Relaxed point defects in NdTa3O9 (P21/m)

Each is one defect in a periodic cell, named by the atoms that it adds and removes. Nearby atoms may have rearranged, and its site needn't be the most stable one. Unless it was free, the lattice is the bulk crystal's, which may come from another functional.

One O vacancy (Nd8O71Ta24, charge +2), loosely relaxed in r2SCAN:
103
Lattice="-0.35 7.5459 8.2093 0.35 7.5459 -8.2093 -10.8079 7.5459 -0.0037" pbc="T T T"
O -8.827 14.656 -7.207
O -0.546 8.02 -6.486
O -5.961 10.896 -6.461
Ta -7.719 11.364 -5.754
Ta -2.3 7.495 -5.741
Ta -2.3 11.371 -5.742
Ta -7.733 15.036 -5.746
O -2.775 9.433 -5.639
O -7.107 13.198 -5.443
Nd -5.018 9.433 -4.642
Nd -10.431 16.979 -4.615
O -3.751 7.257 -4.354
O -9.192 11.601 -4.391
O -3.751 11.61 -4.355
O -9.189 14.821 -4.361
O -6.689 11.037 -3.853
O -1.258 7.818 -3.841
O -1.258 11.048 -3.841
O -6.689 15.381 -3.84
Nd -0.019 5.658 -3.589
Nd -5.433 13.201 -3.567
O -8.818 9.433 -2.783
O -3.353 9.434 -2.776
O -8.827 16.979 -2.731
O -7.697 13.208 -2.569
O -2.226 5.662 -2.516
Ta -2.717 7.605 -2.468
Ta -8.147 11.264 -2.483
Ta -2.717 11.263 -2.467
O -2.226 13.205 -2.516
Ta -8.135 15.146 -2.464
O -4.479 14.666 -1.758
O -4.471 7.125 -1.75
O -4.472 11.742 -1.75
O -9.91 11.767 -1.727
O -9.906 14.669 -1.679
O -9.907 19.289 -1.678
O -1.635 3.33 -1.013
O -7.077 7.918 -1.014
O -1.571 8.007 -1.022
O -7.077 10.948 -1.014
O -1.571 10.86 -1.022
O -7.07 15.468 -0.998
O -7.07 18.49 -0.999
O -10.159 9.433 -0.161
O -4.929 9.433 -0.126
O -4.914 16.979 -0.134
Ta -5.386 3.774 -0.005
Ta -0.112 7.239 0.021
Ta -5.405 7.546 -0.004
Ta -10.783 7.654 -0.015
Ta -10.783 11.213 -0.014
Ta -5.405 11.32 -0.004
Ta -0.113 11.627 0.023
Ta -5.386 15.091 -0.004
O -5.878 5.659 0.124
O -5.878 13.207 0.124
O -0.672 5.552 0.18
O -0.672 13.314 0.181
O -3.716 4.151 0.999
O -3.717 7.173 0.988
O -3.717 11.693 0.988
O -9.177 11.756 1.003
O -3.715 14.716 0.999
O -9.2 14.867 0.955
O -9.201 19.092 0.956
O -0.896 3.3 1.724
O -6.323 7.964 1.748
O -0.896 8.002 1.676
O -6.323 10.901 1.748
O -0.896 10.863 1.677
O -6.311 15.516 1.748
Ta -2.67 7.493 2.47
O -8.565 9.433 2.529
Ta -8.083 11.375 2.463
Ta -2.671 11.373 2.47
Ta -8.068 15.048 2.456
O -3.114 9.434 2.56
O -8.527 16.979 2.58
O -1.983 5.664 2.764
O -7.457 13.214 2.767
O -1.982 13.202 2.764
Nd -5.382 9.433 3.559
Nd -10.781 16.98 3.562
O -4.117 7.251 3.831
O -9.539 11.591 3.848
O -4.118 11.616 3.83
O -9.542 14.812 3.818
O -1.612 7.825 4.356
O -7.04 11.032 4.369
O -1.613 11.041 4.357
O -7.039 15.376 4.357
Nd -0.368 5.663 4.621
Nd -5.782 13.213 4.643
O -3.72 9.434 5.405
O -8.047 13.205 5.64
Ta -3.074 7.605 5.736
Ta -8.487 11.268 5.746
Ta -3.074 11.262 5.738
Ta -8.497 15.15 5.727
O -4.829 11.747 6.452
O -10.26 14.645 6.482
O -1.985 7.99 7.195

One Nd vacancy (Nd7O72Ta24, charge -3), loosely relaxed in r2SCAN:
103
Lattice="-0.35 7.5459 8.2093 0.35 7.5459 -8.2093 -10.8079 7.5459 -0.0037" pbc="T T T"
O -8.8 14.744 -7.202
O -0.633 7.921 -6.597
O -5.975 10.864 -6.468
Ta -2.255 7.538 -5.69
Ta -2.253 11.323 -5.688
Ta -7.72 11.389 -5.747
Ta -7.773 15.061 -5.69
O -2.829 9.43 -5.635
O -7.042 13.196 -5.453
Nd -5.039 9.43 -4.652
O -3.836 7.264 -4.363
O -9.19 11.616 -4.388
O -3.836 11.597 -4.362
O -9.088 14.665 -4.327
O -1.354 7.751 -3.84
O -6.692 11.018 -3.849
O -1.354 11.111 -3.839
O -6.628 15.347 -3.813
Nd -0.04 5.703 -3.571
Nd -5.434 13.195 -3.573
O -8.795 9.431 -2.81
O -3.417 9.43 -2.772
O -8.632 16.976 -2.71
O -2.3 5.638 -2.543
Ta -2.758 7.598 -2.491
Ta -8.146 11.274 -2.47
Ta -2.76 11.261 -2.49
O -7.615 13.17 -2.524
O -2.3 13.223 -2.542
Ta -8.142 15.159 -2.482
O -4.527 7.108 -1.752
O -9.905 11.765 -1.792
O -4.527 11.753 -1.752
O -9.892 14.664 -1.757
O -9.892 19.29 -1.756
O -4.492 14.669 -1.744
O -1.66 3.367 -1.049
O -1.688 7.915 -1
O -7.1 7.953 -0.983
O -7.1 10.909 -0.983
O -1.688 10.946 -1
O -7.069 15.407 -0.976
O -7.069 18.546 -0.975
O -10.291 9.434 -0.222
O -10.317 16.978 -0.161
O -4.919 9.431 -0.118
O -4.908 16.977 -0.146
Ta 0.001 0.029 -0.004
Ta -5.377 3.775 0.018
Ta -0.004 3.761 -0.003
Ta -5.431 7.544 0.013
Ta -0.007 7.557 -0.028
Ta -5.431 11.317 0.014
Ta -0.011 11.323 -0.027
Ta -5.378 15.087 0.016
O -5.876 5.659 0.139
O -0.459 5.663 0.074
O -5.876 13.202 0.139
O -0.459 13.201 0.074
O -3.713 7.17 0.969
O -9.15 11.663 1.008
O -3.713 11.69 0.97
O -9.148 14.711 0.992
O -9.148 19.241 0.992
O -3.754 4.142 1.069
O -3.753 14.72 1.066
O -0.984 3.395 1.612
O -0.902 7.979 1.735
O -0.903 10.882 1.735
O -6.325 15.543 1.74
O -6.29 7.913 1.756
O -6.29 10.948 1.757
Ta -2.665 7.483 2.453
O -3.142 9.431 2.546
Ta -8.124 11.347 2.521
Ta -2.664 11.378 2.454
Ta -8.07 15.019 2.462
O -8.554 16.976 2.547
O -8.322 9.431 2.612
O -2.01 5.667 2.774
O -7.392 13.211 2.757
O -2.012 13.194 2.774
Nd -5.427 9.43 3.511
Nd -10.77 16.977 3.557
O -4.128 7.255 3.815
O -4.129 11.605 3.816
O -9.54 14.791 3.822
O -9.438 11.742 3.883
O -1.619 7.833 4.355
O -1.62 11.028 4.355
O -6.979 11.059 4.398
O -7.042 15.389 4.36
Nd -0.389 5.613 4.641
Nd -5.784 13.212 4.637
O -3.775 9.43 5.385
Ta -3.097 7.605 5.716
Ta -8.492 11.247 5.731
Ta -3.098 11.255 5.716
O -7.965 13.237 5.686
Ta -8.496 15.133 5.739
O -10.255 14.645 6.419
O -4.842 11.738 6.467
O -2.011 7.95 7.16

One Ta vacancy (Nd8O72Ta23, charge -5), loosely relaxed in r2SCAN:
103
Lattice="-0.35 7.5459 8.2093 0.35 7.5459 -8.2093 -10.8079 7.5459 -0.0037" pbc="T T T"
O -0.57 7.978 -6.48
O -5.954 10.875 -6.467
Ta -2.332 7.478 -5.771
Ta -7.711 11.356 -5.721
Ta -2.323 11.375 -5.722
O -2.797 9.444 -5.64
O -7.074 13.179 -5.451
Ta -7.735 15.048 -5.543
Nd -5.021 9.414 -4.652
O -9.361 14.76 -4.638
Nd -10.418 16.938 -4.575
O -3.793 7.253 -4.373
O -9.184 11.57 -4.388
O -3.789 11.627 -4.356
O -6.549 15.377 -4.054
O -6.674 10.95 -3.867
O -1.292 7.855 -3.803
O -1.274 11.036 -3.815
Nd 0.086 5.722 -3.513
Nd -5.566 13.307 -3.482
O -8.818 9.382 -2.838
O -3.391 9.446 -2.788
O -8.952 17.07 -2.828
O -7.65 13.044 -2.582
O -2.243 5.665 -2.538
Ta -2.759 11.286 -2.472
O -2.24 13.206 -2.549
Ta -2.734 7.605 -2.444
Ta -8.119 11.286 -2.445
O -4.501 7.11 -1.79
O -10.171 14.63 -1.788
O -4.464 14.658 -1.759
O -9.922 11.696 -1.726
O -4.503 11.758 -1.743
O -9.902 19.357 -1.725
O -7.041 7.932 -1.061
O -1.695 3.408 -0.973
O -7.067 10.847 -0.961
O -1.684 10.971 -0.994
O -7.059 15.478 -0.965
O -7.069 18.479 -0.993
O -1.774 7.955 -0.915
O -4.851 9.434 -0.152
O -10.342 9.451 -0.111
Ta -10.75 15.085 -0.146
Ta -5.581 15.15 -0.122
O -10.36 17.005 -0.12
O -4.855 17.013 -0.133
Ta -0.013 3.806 0.022
Ta -5.42 7.571 0.026
Ta -5.42 11.326 0.004
Ta -5.415 18.84 -0.019
Ta -10.792 18.89 -0.019
O -5.843 5.663 0.113
Ta -10.694 7.548 0.063
O -5.858 13.169 0.145
O -0.512 5.649 0.22
O -0.475 13.215 0.184
O -9.046 7.228 0.947
O -3.726 4.167 1.015
O -3.717 7.172 1.004
O -9.119 11.706 0.988
O -3.711 11.67 1.014
O -9.133 14.698 0.969
O -3.7 14.692 1.006
O -9.12 19.227 0.999
O -6.333 8.015 1.642
O -0.912 3.34 1.776
O -0.902 7.989 1.792
O -6.302 10.88 1.755
O -0.895 10.915 1.764
O -6.3 15.538 1.774
Ta -8.059 15.028 2.426
Ta -2.621 7.495 2.461
Ta -8.075 11.366 2.479
Ta -2.638 11.39 2.485
O -8.559 16.956 2.516
O -3.117 9.443 2.576
O -8.563 9.458 2.554
O -2.004 5.652 2.811
O -7.391 13.2 2.758
O -2 13.21 2.827
Nd -5.363 9.398 3.532
Nd -10.772 16.959 3.548
O -4.094 7.267 3.845
O -4.12 11.627 3.847
O -9.535 11.662 3.804
O -9.529 14.776 3.797
O -7.023 15.371 4.342
O -1.592 7.83 4.388
O -7.026 11.017 4.358
O -1.612 11.021 4.39
Nd -0.361 5.666 4.664
Nd -5.805 13.208 4.666
O -3.719 9.445 5.426
O -8.031 13.206 5.613
Ta -8.529 11.12 5.709
Ta -3.073 11.281 5.734
Ta -8.495 15.121 5.711
Ta -3.072 7.611 5.763
O -4.839 11.749 6.448
O -10.253 14.653 6.451
O -1.976 7.913 7.197

One Ta vacancy (Nd8O72Ta23, charge -4, atomic moments summing to 0.8 μB), loosely relaxed in r2SCAN:
103
Lattice="-0.35 7.5459 8.2093 0.35 7.5459 -8.2093 -10.8079 7.5459 -0.0037" pbc="T T T"
O -0.567 7.979 -6.469
O -5.956 10.868 -6.476
Ta -2.302 7.484 -5.733
Ta -7.71 11.365 -5.721
Ta -2.325 11.369 -5.733
O -2.8 9.435 -5.64
O -7.062 13.183 -5.456
Ta -7.735 15.049 -5.533
Nd -5.022 9.422 -4.641
O -9.357 14.761 -4.63
Nd -10.41 16.943 -4.575
O -3.795 7.255 -4.371
O -9.173 11.583 -4.379
O -3.789 11.626 -4.365
O -6.546 15.375 -4.044
O -6.667 10.969 -3.862
O -1.303 7.855 -3.814
O -1.28 11.033 -3.826
Nd 0.081 5.722 -3.509
Nd -5.55 13.297 -3.503
O -8.805 9.393 -2.835
O -3.397 9.447 -2.783
O -8.942 17.07 -2.825
O -2.234 13.206 -2.557
O -2.251 5.668 -2.539
Ta -2.752 11.287 -2.478
O -7.62 13.066 -2.539
Ta -2.748 7.605 -2.436
Ta -8.111 11.306 -2.447
O -4.506 7.103 -1.776
O -10.172 14.642 -1.788
O -9.914 11.705 -1.728
O -4.501 11.762 -1.737
O -4.435 14.636 -1.727
O -9.913 19.362 -1.733
O -7.032 7.94 -1.056
O -1.69 3.414 -0.979
O -7.062 10.852 -0.957
O -1.69 10.973 -0.993
O -7.047 15.429 -0.988
O -7.092 18.467 -0.997
O -1.778 7.958 -0.915
O -4.842 9.436 -0.156
O -4.981 16.946 -0.2
O -10.343 9.453 -0.107
Ta -10.754 15.093 -0.145
O -10.361 17.011 -0.117
Ta -0.01 3.811 0.019
Ta -5.428 7.564 0.034
Ta -5.408 11.281 -0.009
Ta -5.419 15.064 -0.026
Ta -10.797 18.899 -0.019
Ta -5.45 18.868 -0.026
O -5.876 5.649 0.114
Ta -10.68 7.551 0.061
O -5.914 13.195 0.117
O -0.504 5.654 0.224
O -0.475 13.221 0.187
O -3.746 4.1 0.992
O -9.04 7.228 0.952
O -3.729 7.154 0.999
O -9.116 11.707 0.985
O -3.74 11.711 1.018
O -9.114 14.716 0.957
O -3.693 14.695 1.016
O -9.125 19.229 1.004
O -6.323 8.019 1.643
O -6.297 10.885 1.745
O -0.916 3.342 1.771
O -0.907 7.99 1.792
O -0.908 10.919 1.762
O -6.283 15.516 1.768
Ta -8.06 15.03 2.433
Ta -2.627 7.499 2.454
Ta -8.07 11.366 2.472
Ta -2.651 11.388 2.482
O -8.542 16.961 2.521
O -3.134 9.446 2.556
O -8.554 9.457 2.557
O -2.023 5.65 2.797
O -7.391 13.202 2.756
O -2.007 13.209 2.827
Nd -5.367 9.403 3.542
Nd -10.767 16.968 3.548
O -4.093 7.273 3.849
O -9.535 11.663 3.798
O -9.527 14.784 3.796
O -4.125 11.626 3.852
O -7.018 15.375 4.341
O -1.589 7.833 4.378
O -7.029 11.025 4.357
O -1.622 11.019 4.382
Nd -0.36 5.669 4.651
Nd -5.81 13.209 4.662
O -3.724 9.441 5.436
O -8.03 13.216 5.616
Ta -8.543 11.135 5.697
Ta -3.075 11.283 5.734
Ta -8.491 15.132 5.712
Ta -3.051 7.615 5.758
O -10.251 14.661 6.45
O -4.849 11.739 6.457
O -1.973 7.915 7.201

One interstitial O atom (Nd8O73Ta24, charge -2), loosely relaxed in r2SCAN:
105
Lattice="-0.35 7.5459 8.2093 0.35 7.5459 -8.2093 -10.8079 7.5459 -0.0037" pbc="T T T"
Ta -5.033 11.309 -8.188
O -8.815 14.73 -7.213
O -0.575 7.97 -6.453
O -5.947 10.902 -6.452
Ta -2.333 7.484 -5.743
O -2.811 9.42 -5.67
Ta -7.736 11.331 -5.744
Ta -2.298 11.353 -5.731
Ta -7.736 15.079 -5.744
O -7.102 13.204 -5.431
Nd -5.08 9.392 -4.677
Nd -10.421 16.926 -4.636
O -3.798 7.261 -4.377
O -9.189 11.619 -4.364
O -3.794 11.601 -4.405
O -9.189 14.789 -4.364
O -1.283 11.011 -3.87
O -1.282 7.818 -3.834
O -6.68 11.028 -3.839
O -6.68 15.38 -3.838
Nd -0.046 5.657 -3.554
Nd -5.435 13.205 -3.588
O -3.388 9.432 -2.813
O -8.802 9.469 -2.685
O -8.802 16.94 -2.685
O -2.307 5.658 -2.579
O -2.238 13.204 -2.63
Ta -2.737 7.618 -2.46
Ta -8.132 11.279 -2.47
Ta -2.764 11.29 -2.483
O -7.637 13.204 -2.539
Ta -8.132 15.13 -2.47
O -4.495 11.748 -1.769
O -9.904 11.773 -1.771
O -9.904 14.635 -1.771
O -4.494 14.66 -1.768
O -4.495 7.143 -1.737
O -9.92 19.325 -1.732
O -1.658 3.433 -1
O -7.065 7.91 -0.977
O -1.658 7.882 -1
O -7.041 10.921 -1.031
O -1.726 10.971 -0.993
O -7.041 15.488 -1.031
O -7.065 18.499 -0.978
O -10.427 9.393 -0.214
O -10.429 17.014 -0.214
O -4.901 9.435 -0.114
O -4.901 16.974 -0.114
Ta -5.384 7.554 0.021
Ta -10.741 11.306 0.009
Ta -0.034 11.338 -0.014
Ta -10.743 15.098 0.01
Ta -0.034 15.067 -0.013
O -5.856 5.658 0.129
Ta -5.452 11.313 0.061
O -5.894 13.204 0.073
Ta -5.451 15.096 0.061
O -0.378 5.658 0.184
O -0.564 13.204 0.164
O -8.998 11.402 0.829
O -8.998 15.006 0.828
O -3.701 4.145 0.988
O -3.702 7.172 0.988
O -3.736 11.717 0.993
O -3.736 14.691 0.993
O -9.165 19.223 0.996
O -6.367 10.912 1.727
O -6.366 15.496 1.727
O -0.875 3.345 1.753
O -6.297 7.96 1.758
O -0.874 7.971 1.754
O -0.925 10.892 1.755
Ta -2.649 7.509 2.478
O -3.162 9.442 2.539
Ta -2.682 11.377 2.466
Ta -8.18 11.589 2.526
Ta -8.179 14.82 2.525
O -8.521 9.433 2.591
O -9.341 13.205 2.551
O -8.521 16.974 2.591
O -6.991 13.204 2.728
O -2.021 5.658 2.76
O -2.028 13.204 2.796
Nd -5.431 9.469 3.533
Nd -10.773 17.031 3.574
O -4.143 7.261 3.805
O -4.148 11.601 3.832
O -9.588 11.359 3.968
O -9.588 15.05 3.969
O -1.633 7.851 4.339
O -1.633 11.044 4.376
O -7.07 11.067 4.378
O -7.07 15.342 4.378
Nd -0.264 5.657 4.461
Nd -5.757 13.205 4.705
O -3.739 9.43 5.396
O -8.11 13.204 5.59
Ta -3.114 7.573 5.727
Ta -3.087 11.243 5.749
Ta -8.524 11.237 5.772
Ta -8.523 15.172 5.773
O -4.845 11.721 6.472
O -10.27 14.628 6.477
O -2.075 7.891 7.216

One interstitial O atom (Nd8O73Ta24, charge -1, atomic moments summing to 0.9 μB), loosely relaxed in r2SCAN:
105
Lattice="-0.35 7.5459 8.2093 0.35 7.5459 -8.2093 -10.8079 7.5459 -0.0037" pbc="T T T"
Ta -5.035 11.31 -8.188
O -8.805 14.737 -7.214
O -0.568 7.976 -6.453
O -5.946 10.899 -6.448
Ta -2.327 7.487 -5.743
O -2.801 9.426 -5.657
Ta -7.732 11.334 -5.742
Ta -2.302 11.36 -5.729
Ta -7.732 15.074 -5.742
O -7.111 13.204 -5.438
Nd -5.073 9.401 -4.663
Nd -10.418 16.956 -4.637
O -3.788 7.262 -4.373
O -9.192 11.602 -4.376
O -3.789 11.602 -4.389
O -9.192 14.807 -4.376
O -1.276 7.829 -3.835
O -6.683 11.031 -3.84
O -1.28 11.024 -3.849
O -6.683 15.378 -3.84
Nd -0.037 5.659 -3.571
Nd -5.448 13.204 -3.586
O -3.394 9.432 -2.806
O -8.799 9.445 -2.734
O -8.8 16.964 -2.734
O -2.294 5.658 -2.575
O -7.668 13.205 -2.556
O -2.259 13.204 -2.591
Ta -2.736 7.613 -2.469
Ta -8.145 11.268 -2.475
Ta -2.772 11.276 -2.469
Ta -8.146 15.141 -2.475
O -4.506 11.75 -1.76
O -9.917 11.755 -1.784
O -9.917 14.653 -1.784
O -4.506 14.659 -1.76
O -4.488 7.142 -1.735
O -9.911 19.314 -1.733
O -1.67 3.412 -0.995
O -7.067 7.922 -0.969
O -1.67 7.904 -0.995
O -7.055 10.925 -1.029
O -1.713 10.958 -0.992
O -7.055 15.484 -1.029
O -7.067 18.487 -0.97
O -10.39 9.404 -0.198
O -10.39 17.003 -0.198
O -4.905 9.435 -0.117
O -4.906 16.973 -0.117
Ta -5.385 7.553 0.021
Ta -10.778 11.302 -0.011
Ta -5.443 11.312 0.041
Ta -0.027 11.329 -0.004
Ta -10.778 15.103 -0.01
Ta -5.443 15.096 0.041
Ta -0.027 15.076 -0.004
O -5.859 5.658 0.126
O -5.902 13.204 0.095
O -0.4 5.658 0.151
O -0.536 13.203 0.152
O -9.011 11.47 0.827
O -9.011 14.939 0.827
O -3.705 4.148 0.995
O -3.705 7.169 0.996
O -3.738 11.707 0.996
O -3.738 14.701 0.996
O -9.156 19.217 0.996
O -6.358 10.906 1.731
O -6.357 15.503 1.731
O -0.878 3.351 1.753
O -6.296 7.963 1.762
O -0.878 7.964 1.753
O -0.918 10.885 1.756
O -9.387 13.204 2.392
Ta -2.652 7.501 2.481
Ta -2.677 11.374 2.466
Ta -8.136 11.522 2.496
Ta -8.136 14.886 2.496
O -3.151 9.436 2.552
O -8.527 9.455 2.584
O -8.527 16.954 2.584
O -2.023 5.658 2.781
O -7.068 13.204 2.777
O -2.024 13.204 2.791
Nd -5.423 9.461 3.546
Nd -10.768 16.997 3.572
O -4.14 7.26 3.821
O -4.138 11.601 3.836
O -9.559 11.491 3.936
O -9.558 14.918 3.936
O -1.63 7.838 4.361
O -1.626 11.033 4.374
O -7.058 11.053 4.38
O -7.057 15.356 4.38
Nd -0.374 5.659 4.6
Nd -5.751 13.204 4.716
O -3.744 9.431 5.403
O -8.061 13.204 5.64
Ta -3.122 7.587 5.74
Ta -3.086 11.249 5.74
Ta -8.5 11.25 5.775
Ta -8.501 15.159 5.775
O -4.838 11.721 6.474
O -10.261 14.64 6.476
O -2.062 7.904 7.217

One interstitial Nd atom (Nd9O72Ta24, charge +3), loosely relaxed in r2SCAN:
105
Lattice="-0.35 7.5459 8.2093 0.35 7.5459 -8.2093 -10.8079 7.5459 -0.0037" pbc="T T T"
O -0.546 7.971 -6.465
O -5.931 10.853 -6.476
Ta -7.672 11.329 -5.788
Ta -2.312 7.487 -5.745
Ta -2.311 11.376 -5.745
O -2.751 9.431 -5.644
Ta -7.734 14.921 -5.607
O -7.023 13.163 -5.424
Nd -10.436 16.978 -4.661
Nd -4.982 9.431 -4.616
O -3.754 7.267 -4.37
O -9.169 11.598 -4.391
O -3.754 11.597 -4.37
O -9.224 14.788 -4.352
O -6.652 11.033 -3.877
O -6.68 15.381 -3.855
O -1.249 7.827 -3.826
O -1.248 11.037 -3.826
Nd -5.381 13.204 -3.566
Nd -0.045 5.655 -3.546
O -3.364 9.432 -2.751
O -8.789 16.978 -2.811
O -2.269 5.652 -2.554
O -8.682 9.432 -2.637
Ta -8.15 11.354 -2.593
O -2.269 13.212 -2.554
O -7.652 13.253 -2.615
Ta -2.684 7.607 -2.475
Ta -2.683 11.257 -2.475
Ta -8.143 15.17 -2.423
O -4.46 7.101 -1.754
O -9.889 11.741 -1.752
O -4.46 11.763 -1.754
O -4.497 14.656 -1.757
O -9.882 14.661 -1.726
O -9.883 19.295 -1.726
O -7.05 7.74 -1.075
O -7.05 11.123 -1.075
O -1.671 3.371 -0.999
O -1.642 7.919 -0.979
O -1.642 10.944 -0.979
O -7.064 15.489 -0.976
O -7.064 18.467 -0.976
O -5.186 9.432 -0.155
O -4.87 16.977 -0.155
O -10.271 9.431 -0.135
O -10.261 16.978 -0.126
Ta -0.059 3.829 0.001
Ta -5.295 7.443 -0.023
Ta -5.294 11.419 -0.024
Ta -0.059 15.038 0
Ta -10.781 15.124 0.019
Ta -5.364 15.113 -0.011
Ta -10.782 18.836 0.02
O -5.878 5.635 0.17
O -0.457 5.666 0.169
Nd -7.958 9.432 0.216
O -5.879 13.228 0.169
O -0.457 13.198 0.169
O -3.705 4.159 0.981
O -3.687 7.198 0.994
O -9.094 7.288 0.999
O -9.095 11.576 0.999
O -3.687 11.665 0.994
O -9.097 14.691 0.978
O -3.705 14.704 0.981
O -9.098 19.263 0.979
O -0.896 3.346 1.743
O -6.428 7.987 1.66
O -6.428 10.876 1.66
O -6.281 15.555 1.733
O -0.866 7.99 1.773
O -0.866 10.874 1.774
Ta -8.022 15.08 2.421
Ta -2.618 7.5 2.5
Ta -2.619 11.363 2.5
O -8.531 9.431 2.565
O -3.113 9.432 2.565
Ta -8.083 11.488 2.602
O -8.557 16.977 2.55
O -2.002 5.661 2.789
O -7.373 13.246 2.786
O -2.002 13.202 2.79
Nd -5.385 9.431 3.509
Nd -10.764 16.978 3.604
O -4.122 7.268 3.824
O -4.123 11.595 3.825
O -9.519 14.812 3.819
O -9.574 11.622 3.858
O -7.003 15.376 4.333
O -1.619 7.836 4.377
O -7.031 11.028 4.354
O -1.619 11.027 4.377
Nd -5.729 13.207 4.643
Nd -0.395 5.663 4.663
O -3.751 9.432 5.41
O -8.002 13.157 5.594
Ta -8.501 15.056 5.617
Ta -3.099 7.61 5.734
Ta -3.099 11.253 5.734
Ta -8.494 11.24 5.787
O -4.847 11.753 6.452
O -10.239 14.669 6.457
O -2.023 7.947 7.211
Ta -5.715 11.295 8.198

One interstitial Nd atom (Nd9O72Ta24, charge +4, atomic moments summing to 0.8 μB), loosely relaxed in r2SCAN:
105
Lattice="-0.35 7.5459 8.2093 0.35 7.5459 -8.2093 -10.8079 7.5459 -0.0037" pbc="T T T"
O -0.554 7.962 -6.462
O -5.931 10.824 -6.494
Ta -7.662 11.327 -5.795
Ta -2.322 7.486 -5.74
Ta -2.322 11.377 -5.74
O -2.76 9.432 -5.65
Ta -7.738 14.932 -5.608
O -7.011 13.173 -5.445
Nd -10.439 16.977 -4.674
Nd -4.983 9.431 -4.605
O -3.757 7.273 -4.356
O -9.158 11.601 -4.385
O -3.757 11.59 -4.356
O -9.214 14.782 -4.363
O -6.651 11.043 -3.886
O -6.675 15.38 -3.873
O -1.256 7.834 -3.818
O -1.256 11.03 -3.818
Nd -5.375 13.206 -3.58
Nd -0.053 5.658 -3.542
O -8.777 16.978 -2.832
O -3.389 9.432 -2.72
O -2.282 5.654 -2.55
O -8.657 9.432 -2.612
Ta -8.151 11.36 -2.597
O -7.636 13.259 -2.604
Ta -2.682 7.609 -2.462
Ta -2.682 11.254 -2.462
O -2.282 13.209 -2.55
Ta -8.134 15.173 -2.425
O -4.468 7.1 -1.717
O -9.879 11.741 -1.748
O -4.468 11.764 -1.717
O -4.5 14.647 -1.746
O -9.87 14.666 -1.729
O -9.87 19.289 -1.729
O -7.023 7.759 -1.085
O -7.023 11.106 -1.085
O -1.672 3.377 -1.001
O -1.637 7.919 -0.973
O -1.637 10.944 -0.973
O -7.042 15.532 -0.991
O -7.043 18.424 -0.991
O -4.765 16.978 -0.175
O -10.267 9.431 -0.132
O -5.171 9.432 -0.112
O -10.254 16.978 -0.125
Ta -0.059 3.822 0.004
Ta -5.353 7.293 0.003
Ta -5.353 11.571 0.003
Ta -0.059 15.043 0.003
Ta -10.774 15.122 0.021
Ta -5.351 15.169 -0.021
Ta -10.775 18.834 0.021
Ta -5.351 18.787 -0.021
O -5.972 5.572 0.197
O -0.456 5.662 0.162
Nd -7.974 9.432 0.187
O -0.456 13.201 0.162
O -5.971 13.293 0.197
O -3.729 4.178 0.992
O -3.723 7.171 1.006
O -9.085 7.296 0.992
O -9.085 11.568 0.992
O -3.724 11.692 1.006
O -9.09 14.687 0.977
O -3.729 14.686 0.992
O -9.091 19.267 0.978
O -6.403 8.007 1.621
O -6.403 10.857 1.621
O -0.904 3.354 1.747
O -6.281 15.586 1.714
O -0.865 7.986 1.773
O -0.866 10.878 1.774
Ta -8.012 15.082 2.415
Ta -2.619 7.498 2.493
O -8.505 9.432 2.546
O -3.115 9.432 2.548
Ta -2.62 11.365 2.493
Ta -8.088 11.478 2.602
O -8.558 16.978 2.552
O -2.013 5.659 2.79
O -7.361 13.237 2.764
O -2.013 13.204 2.791
Nd -5.368 9.432 3.523
Nd -10.767 16.978 3.605
O -4.122 7.273 3.826
O -9.564 11.628 3.846
O -4.122 11.59 3.826
O -9.508 14.809 3.824
O -7.025 11.029 4.337
O -7.001 15.366 4.323
O -1.625 7.833 4.37
O -1.625 11.03 4.371
Nd -5.725 13.204 4.63
Nd -0.402 5.66 4.667
O -3.754 9.432 5.416
O -7.986 13.151 5.605
Ta -8.501 15.05 5.612
Ta -3.097 7.609 5.731
Ta -3.097 11.254 5.732
Ta -8.485 11.237 5.784
O -4.85 11.762 6.463
O -10.228 14.668 6.461
O -2.023 7.94 7.208
